Relaxed structures: Fm-3m Cu(100) on I4/mmm VNi3(001)

2 cells of Cu(100) on 1 of VNi3(001), with [010] along [100]; the film is strained by −2.4% and −2.4% in the plane and +3.0% along its normal. The learned potential PET-MAD placed the film on the substrate, for up to three pairs of terminations. DFT then relaxed up to 6 Å on each side of the interface, with the rest of the substrate held and the rest of the film rigid, and the same atoms of each slab alone.

The slab of I4/mmm VNi3(001) alone (12 Ni and 4 V atoms), relaxed in r2SCAN+rVV10:
16
Lattice="3.484 0 0 0 3.484 0 0 0 25.6" pbc="T T F"
Ni 1.743 0 6.658
Ni 0.002 1.743 6.659
Ni 0 0 8.313
V 1.743 1.743 8.306
Ni 0.001 1.741 10.1
Ni 1.743 3.484 10.1
V 0 0 11.856
Ni 1.742 1.742 11.856
Ni 1.742 0 13.634
Ni 0 1.742 13.634
Ni 0.001 0 15.408
V 1.741 1.742 15.387
Ni 1.742 0 17.189
Ni 0.001 1.742 17.189
Ni 1.743 1.742 18.876
V 0.001 3.482 18.966

The slab of I4/mmm VNi3(001) alone (12 Ni and 4 V atoms), relaxed in r2SCAN+rVV10:
16
Lattice="3.484 0 0 0 3.484 0 0 0 25.6" pbc="T T F"
V 0.002 0.002 6.656
Ni 1.742 1.743 6.705
Ni 1.742 0 8.417
Ni 0.001 1.742 8.417
Ni 0.001 0.002 10.2
V 1.74 1.743 10.215
Ni 1.742 0 11.969
Ni 0 1.742 11.969
V 0 0 13.747
Ni 1.742 1.742 13.747
Ni 1.742 0 15.505
Ni 0 1.742 15.505
Ni 0 0 17.316
V 1.742 1.742 17.284
Ni 1.742 0 18.953
Ni 0 1.742 18.953
